Ra2LaBiO6 (R-3)

The starting structure is a guess, made by putting other elements into another crystal's structure, with its cell estimated from like compounds, by learned potentials and a fit to DFT's volumes.

Method
PBEsol: plane-wave DFT (our DFT code), gave the structure
HSE06: hybrid DFT (our DFT code), at the PBEsol geometry
PET-MAD-S 1.6: machine-learned potential, relaxed for itself
r2SCAN: meta-GGA DFT (our DFT code), relaxed for itself

Computing times, on virtual CPUs of a shared AMD EPYC server
Method | k-points | One run
PBEsol (our DFT code) | 5×5×5 | 35 s on 1 CPU
r2SCAN (our DFT code) | 5×5×5 | 28 s on 1 CPU
B1WC (VASP) | 3×3×3 | not given
HSE06 (our DFT code) | 3×3×3 | 60 s on 1 CPU
HSE06+BSE (VASP) | 4×4×4 | not given
PET-MAD-S 1.6 | n/a | under 1 s on 1 CPU
One run is the wall time to compute the 10-atom cell from scratch, at fixed geometry with those k-points, plus any analysis of its bands, orbitals and charges, which differs between methods. The time of a method with +BSE in its name includes its semilocal bands and screening, but not the run whose gap it borrows.

Spin-orbit coupling is left out of the properties listed below, though the crystal holds Bi and Ra.

Structure
The crystal is trigonal (R-3). Its primitive cell in extended XYZ format, in Å:
10
Lattice="3.1378 1.8116 5.0646 -3.1378 1.8116 5.0646 0 -3.6232 5.0646" pbc="T T T"
O -1.329 -1.114 8.813
O 1.329 1.114 6.38
O 1.629 -0.594 8.813
O -1.629 0.594 6.38
O -0.3 1.708 8.813
O 0.3 -1.708 6.38
La 0 0 0
Bi 0 0 7.597
Ra 0 0 3.818
Ra 0 0 11.376

La has 6 O at 2.34 Å; Bi has 6 O at 2.12 Å.

Properties
Property | Method and value
Band gap (eV) | PBEsol gives 2.22, HSE06 gives 3.50, r2SCAN gives 2.74
Formation energy (eV/atom) | PBEsol gives −2.393, r2SCAN gives −2.550
Volume per atom (Å³) | PBEsol gives 17.27, PET-MAD-S 1.6 gives 17.67, r2SCAN gives 17.61
Mean static permittivity | PBEsol gives 28.0, r2SCAN gives 26.4
Harmonic-mean electron mass (m_e) | PBEsol gives 0.474, r2SCAN gives 0.482
Mean electronic permittivity | PBEsol gives 5.04, r2SCAN gives 4.50

In PBEsol the gap is nearly direct; the valence edge is mainly O p; the conduction edge is mainly O p and Bi s.

Stability
At 0 K, PBEsol finds it unstable against strain, though SOGGA in the program VASP finds no imaginary vibration at the zone centre.